Relaxed surfaces of As4S3 (Pnma)

Miller indices refer to the conventional cell with roughly a = 11.3 Å, b = 10.0 Å, c = 6.6 Å. A slab's termination, or an adsorbate's site, needn't be the most stable one. Unless it was free, the lattice is the bulk crystal's, which may come from another functional.

A (211) slab (48 As and 36 S atoms), relaxed in r2SCAN+D4 with the first 34 atoms held:
84
Lattice="11.9369 0 0 -4.6314 15.7657 0 0 0 27.7295" pbc="T T F"
S 5.977 2.849 11.083
As 2.228 3.997 11.806
S 0.009 3.666 11.879
As -0.46 7.914 11.888
As 2.907 15.496 12.196
As -4.487 15.703 12.232
S 8.796 1.543 12.424
S 8.619 5.802 12.675
S 8.131 9.156 12.701
S 6.304 13.925 12.909
S 0.023 13.357 13.011
S 2.828 2.36 13.22
S 2.339 5.715 13.246
S 2.162 9.973 13.496
As -1.123 11.579 13.688
As 3.42 11.786 13.724
As -0.519 3.602 14.033
S -0.987 7.85 14.041
As 8.73 7.519 14.115
As 5.509 10.818 14.717
As -0.088 14.841 14.691
As 6.112 2.594 14.82
As 5.736 5.043 14.834
S 4.981 8.667 14.837
As 1.57 2.635 15.026
As 1.193 5.084 15.04
S -2.307 14.776 15.024
As -2.834 12.625 15.143
As 2.762 8.602 15.17
As 10.512 0.158 15.746
As 7.824 4.075 15.828
S 3.661 15.593 15.819
As -0.746 11.657 16.136
As 3.797 11.864 16.172
As 1.459 10.316 6.894
As 1.088 12.774 6.986
As 5.822 7.723 7.859
S 3.605 7.436 7.965
As 3.153 11.777 7.959
S 0.284 9.624 8.631
S -0.218 12.973 8.754
S 8.305 1.433 9.061
S 5.986 9.489 9.233
S 6.421 6.124 9.305
S 5.845 13.82 9.546
As 2.539 15.427 9.746
As 7.096 15.63 9.786
As 3.113 7.446 10.124
As 0.375 11.3 10.123
S 2.596 11.636 10.093
As 8.194 2.905 10.738
As -2.763 14.673 10.794
As 9.759 6.443 10.885
As -2.545 8.891 10.901
S -3.281 12.522 10.905
As 5.198 6.477 11.118
As 4.861 8.93 11.061
As 5.455 0.703 11.213
As 6.439 12.448 11.215
S 0.509 13.468 16.362
S 4.964 1.969 16.618
S 4.482 5.322 16.64
S 2.65 10.088 16.85
S 8.28 9.592 16.964
S 6.498 14.257 17.116
S 10.636 1.844 17.229
S -1.5 6.134 17.5
As 7.189 7.752 17.549
As -0.163 7.895 17.598
S 7.296 4.014 17.983
As 3.146 15.463 17.967
As 5.079 3.684 18.05
As 1.906 6.868 18.556
As 8.112 10.988 18.723
S 1.292 4.754 18.808
As 5.228 14.471 18.911
As 9.491 1.162 18.992
S 5.899 10.831 19.032
As 5.45 8.664 19.051
As -0.909 4.828 19.228
As 7.565 7.722 19.994
As 0.296 8.06 20.026
S 8.768 9.554 20.31
S -0.888 6.383 20.837

A (100) slab (32 As and 24 S atoms), relaxed in r2SCAN+D4:
56
Lattice="6.6032 0 0 0 9.9442 0 0 0 35.3247" pbc="T T F"
S 0.339 5.763 6.901
S 0.339 9.154 6.901
As 5.492 7.458 7.065
As 5.804 2.486 8.232
As 1.944 6.206 8.36
As 1.944 8.71 8.36
S 1.293 2.486 8.951
S 5.27 7.458 9.306
As 4.653 1.233 10.032
As 4.653 3.739 10.032
As 0.728 7.458 10.122
As 1.163 2.486 11.195
S 6.313 0.794 11.433
S 6.313 4.178 11.433
S 3.005 5.766 12.594
S 3.005 9.15 12.594
As 4.468 7.458 12.776
As 4.008 2.486 13.865
As 1.39 6.205 14.05
As 1.39 8.711 14.05
S 1.935 2.486 14.656
S 4.668 7.458 15.012
As 5.21 1.233 15.632
As 5.21 3.739 15.632
As 2.598 7.458 15.814
As 2.128 2.486 16.893
S 3.591 0.794 17.084
S 3.591 4.178 17.084
S 0.29 5.766 18.241
S 0.29 9.15 18.241
As 5.43 7.458 18.432
As 5.899 2.486 19.511
As 1.909 6.205 19.692
As 1.909 8.712 19.692
S 1.367 2.486 20.313
S 5.236 7.458 20.669
As 4.691 1.233 21.275
As 4.691 3.739 21.275
As 0.707 7.458 21.46
As 1.166 2.486 22.549
S 6.306 0.794 22.731
S 6.306 4.178 22.731
S 3.011 5.766 23.892
S 3.011 9.15 23.892
As 4.465 7.458 24.13
As 4.03 2.486 25.203
As 1.351 6.205 25.292
As 1.351 8.711 25.292
S 1.968 2.486 26.019
S 4.594 7.458 26.373
As 5.246 1.234 26.965
As 5.246 3.738 26.965
As 2.502 7.458 27.093
As 2.19 2.486 28.26
S 3.641 0.79 28.424
S 3.641 4.182 28.424
